Relaxed surfaces of NiIn5 (Pmma)

Miller indices refer to the conventional cell with roughly a = 8.9 Å, b = 4.3 Å, c = 7.3 Å. A slab's termination, or an adsorbate's site, needn't be the most stable one. Unless it was free, the lattice is the bulk crystal's, which may come from another functional.

A (211) slab (40 In and 8 Ni atoms), relaxed in r2SCAN with the first 22 atoms held:
48
Lattice="8.4903 0 0 -4.34 11.2914 0 0 0 24.4687" pbc="T T F"
Ni 1.242 7.763 9.989
In -1.652 7.266 10.575
In 0.761 1.531 10.681
In 0.952 5.089 10.673
In 6.415 4.217 10.842
In 0 9.863 10.842
In 3.388 3.346 11.012
In 3.579 6.904 11.004
In 5.992 1.169 11.109
Ni 3.097 0.672 11.695
In -3.027 9.84 11.73
In 0.952 7.529 12.739
Ni -0.833 5.405 12.774
In 4.763 4.908 13.36
In 7.367 2.731 13.457
In 2.836 10.465 13.465
In 4.34 1.86 13.626
In -2.075 7.505 13.626
In 1.313 0.988 13.796
In 1.504 4.546 13.788
In -0.423 10.102 13.893
Ni -3.318 9.606 14.479
In 0.809 0.572 7.595
Ni 3.268 9.925 7.597
In 2.983 7.346 7.715
In -2.73 8.853 7.719
In 0.573 9.368 7.718
In 6.267 0.851 7.831
In 2.889 4.124 7.939
In 0.1 6.324 7.924
In 5.611 5.56 8.128
In -0.474 3.315 8.314
In 3.432 0.932 8.916
Ni 5.193 2.97 8.971
In 3.026 9.858 10.103
In 3.389 7.51 14.366
Ni 5.562 3.107 15.498
In -1.167 5.145 15.553
In 2.739 2.762 16.155
In 5.144 0.517 16.341
In -0.624 1.953 16.529
In -2.175 11.045 16.544
In 4.488 5.226 16.638
In 0.655 8.515 16.75
In -2.649 8.001 16.75
In 3.433 10.022 16.753
In 1.456 5.505 16.874
Ni 3.147 7.444 16.872

A (011) slab (30 In and 6 Ni atoms), relaxed in r2SCAN with the first 14 atoms held:
36
Lattice="8.4903 0 0 0 8.6166 0 0 0 25.7087" pbc="T T F"
In 0.761 6.462 10.819
In 1.504 2.154 11.241
In 5.992 6.462 11.38
Ni 3.097 6.462 12.148
In 7.367 0.556 12.162
In 7.367 3.753 12.162
In 4.34 0 12.854
In 4.34 4.308 12.854
In 1.313 4.864 13.547
In 1.313 8.061 13.547
Ni 5.582 2.154 13.561
In 2.688 2.154 14.329
In 7.176 6.462 14.467
In 7.919 2.154 14.89
In 2.947 6.462 7.305
In 8.228 6.462 7.881
In 0.804 0.622 8.561
In 0.804 3.686 8.561
In 6.323 0.026 9.031
In 6.323 4.283 9.031
Ni 4.964 6.462 8.96
Ni 7.513 2.154 10.015
In 3.278 4.725 9.984
In 3.278 8.2 9.984
In 4.842 2.154 10.742
In 3.837 6.462 14.967
In 5.402 0.417 15.724
In 5.402 3.892 15.724
Ni 1.167 6.462 15.693
Ni 3.716 2.154 16.749
In 2.357 4.334 16.678
In 2.357 8.591 16.678
In 7.876 4.931 17.148
In 7.876 7.994 17.148
In 0.452 2.154 17.827
In 5.733 2.154 18.404

A (012) slab (40 In and 8 Ni atoms), relaxed in r2SCAN with the first 20 atoms held:
48
Lattice="8.6166 0 0 0 11.1777 0 0 0 24.8013" pbc="T T F"
In 4.864 1.367 10.682
In 8.061 1.367 10.682
In 6.462 4.151 10.694
In 0 9.457 11.015
In 4.308 9.457 11.015
In 2.154 3.586 11.336
In 0.556 6.37 11.348
In 3.753 6.37 11.348
In 2.154 0.323 11.869
Ni 2.154 8.514 12.088
Ni 6.462 2.376 12.713
In 6.462 10.567 12.932
In 4.864 4.52 13.453
In 8.061 4.52 13.453
In 6.462 7.303 13.465
In 0 1.432 13.786
In 4.308 1.432 13.786
In 2.154 6.739 14.107
In 0.556 9.523 14.12
In 3.753 9.523 14.12
In 6.462 4.373 7.635
Ni 6.462 7.288 7.699
In 6.462 0.996 7.826
In 4.882 9.451 7.841
In 8.043 9.451 7.841
In 2.154 0.195 8.131
In 0.144 6.308 8.087
In 4.165 6.308 8.087
In 0.567 3.257 8.591
In 3.741 3.257 8.591
In 2.154 8.307 9.206
Ni 2.154 5.391 9.406
Ni 6.462 10.471 10.092
In 6.462 7.468 10.251
In 2.154 3.421 14.551
Ni 2.154 0.419 14.709
Ni 6.462 5.499 15.395
In 6.462 2.583 15.595
In 4.875 7.632 16.211
In 8.05 7.632 16.211
In 4.452 4.581 16.714
In 8.473 4.581 16.714
In 6.462 10.695 16.67
In 0.574 1.438 16.961
In 3.734 1.438 16.961
In 2.154 9.894 16.976
Ni 2.154 3.601 17.102
In 2.154 6.516 17.166

A (101) slab (40 In and 8 Ni atoms), relaxed in r2SCAN:
48
Lattice="4.1975 0 0 0 22.6903 0 0 0 25.5504" pbc="T T F"
In 0 0.686 7.009
In 2.099 21.155 8.01
In 2.099 9.675 8.18
In 0 3.532 8.339
In 0 14.817 8.301
In 2.099 6.018 8.529
In 2.099 17.36 8.526
In 2.099 12.465 9.142
In 2.099 1.139 9.404
In 0 19.492 9.631
In 0 8.057 9.751
Ni 0 10.668 9.804
Ni 0 22.101 9.837
Ni 0 16.901 10.243
Ni 0 5.497 10.317
In 2.099 15.09 10.733
In 2.099 3.756 10.782
In 2.099 9.947 11.395
In 2.099 21.284 11.356
In 2.099 18.231 11.719
In 2.099 6.863 11.804
In 0 12.419 11.766
In 0 1.03 11.916
In 0 16.172 12.739
In 0 4.775 12.812
In 0 19.917 13.634
In 2.099 14.083 13.746
In 2.099 2.716 13.832
In 0 8.528 13.785
In 2.099 11 14.156
In 2.099 22.354 14.195
In 2.099 5.857 14.817
In 2.099 17.191 14.769
Ni 0 15.45 15.234
Ni 0 4.046 15.308
Ni 0 10.279 15.747
Ni 0 21.536 15.714
In 0 12.89 15.8
In 0 1.455 15.92
In 2.099 19.808 16.146
In 2.099 8.482 16.409
In 2.099 3.587 17.024
In 2.099 14.929 17.021
In 0 6.13 17.25
In 0 17.414 17.212
In 2.099 11.272 17.37
In 2.099 22.482 17.54
In 0 20.261 18.541

A (111) slab (80 In and 16 Ni atoms), relaxed in r2SCAN with the first 34 atoms held:
96
Lattice="9.5846 0 0 -3.6765 16.5778 0 0 0 27.7793" pbc="T T F"
In 4.891 1.518 11.692
In 3.052 9.807 11.692
Ni 0.098 0.875 12.021
Ni -1.74 9.164 12.021
In 2.035 2.577 12.21
In 0.197 10.866 12.21
Ni 3.972 4.279 12.399
Ni 2.133 12.568 12.399
In 8.764 3.636 12.728
In 6.926 11.925 12.728
In 1.615 5.584 13.064
In -0.223 13.873 13.064
In 7.845 6.77 13.244
In 6.007 15.059 13.244
In 7.327 0.65 13.468
In 5.489 8.939 13.468
In 5.908 3.436 13.89
In 4.07 11.725 13.89
In 4.489 6.222 14.311
In 2.651 14.511 14.311
In 3.972 0.102 14.535
In 2.133 8.39 14.535
In 0.616 1.287 14.715
In -1.222 9.576 14.715
In 3.052 3.236 15.052
In 1.214 11.525 15.052
Ni 7.845 2.593 15.38
Ni 6.007 10.882 15.38
In 0.197 4.295 15.57
In -1.641 12.584 15.57
Ni 2.133 5.997 15.759
Ni 0.295 14.286 15.759
In 6.926 5.354 16.088
In 5.087 13.643 16.088
In 9.388 0.101 7.043
In 7.92 2.674 7.672
In 6.048 10.921 7.724
In -2.739 13.85 7.697
In 5.657 4.805 7.766
In 3.837 13.181 7.881
In -0.778 5.498 7.969
In 4.821 7.934 8.247
In 2.861 16.207 8.365
In 3.831 0.957 8.484
In 2.05 9.221 8.635
In 2.139 6.191 8.742
In 0.081 14.445 8.737
Ni -1.921 16.046 8.716
Ni 0.067 7.635 8.953
In -0.929 10.035 9.13
Ni 5.717 2.542 9.213
In 0.97 1.947 9.347
Ni 3.839 10.939 9.31
In 3.414 3.783 9.743
In 1.467 12.082 9.702
In 7.298 7.248 10.042
In 5.488 15.509 10.131
In 7.721 1.629 10.535
In 5.88 9.958 10.567
In 6.365 4.5 10.955
In 4.504 12.847 11.021
In 4.089 6.67 11.173
In 2.141 14.941 11.158
In -1.206 16.121 11.286
In 0.644 7.85 11.429
In -0.251 7.311 16.35
In -2.077 15.617 16.493
In 7.837 0.219 16.621
In 5.889 8.491 16.606
In 5.474 2.313 16.758
In 3.614 10.66 16.824
In 4.098 5.202 17.212
In 2.257 13.532 17.245
In 0.813 16.229 17.649
In 2.68 7.912 17.737
In 6.564 11.378 18.036
In 8.511 3.078 18.077
In -0.577 13.214 18.433
Ni 6.139 4.221 18.47
In 1.322 5.126 18.649
Ni 4.262 12.619 18.566
Ni 0.327 7.526 18.826
In 0.313 0.715 19.043
In -1.746 8.97 19.038
In 7.928 5.939 19.145
Ni -1.361 15.692 19.063
In 6.147 14.203 19.296
In 3.44 15.532 19.415
In 5.157 7.226 19.532
In 1.171 9.663 19.81
In 6.141 1.98 19.898
In 4.321 10.356 20.013
In 3.132 1.311 20.082
In 3.93 4.239 20.055
In 2.059 12.486 20.107
In 0.59 15.059 20.737
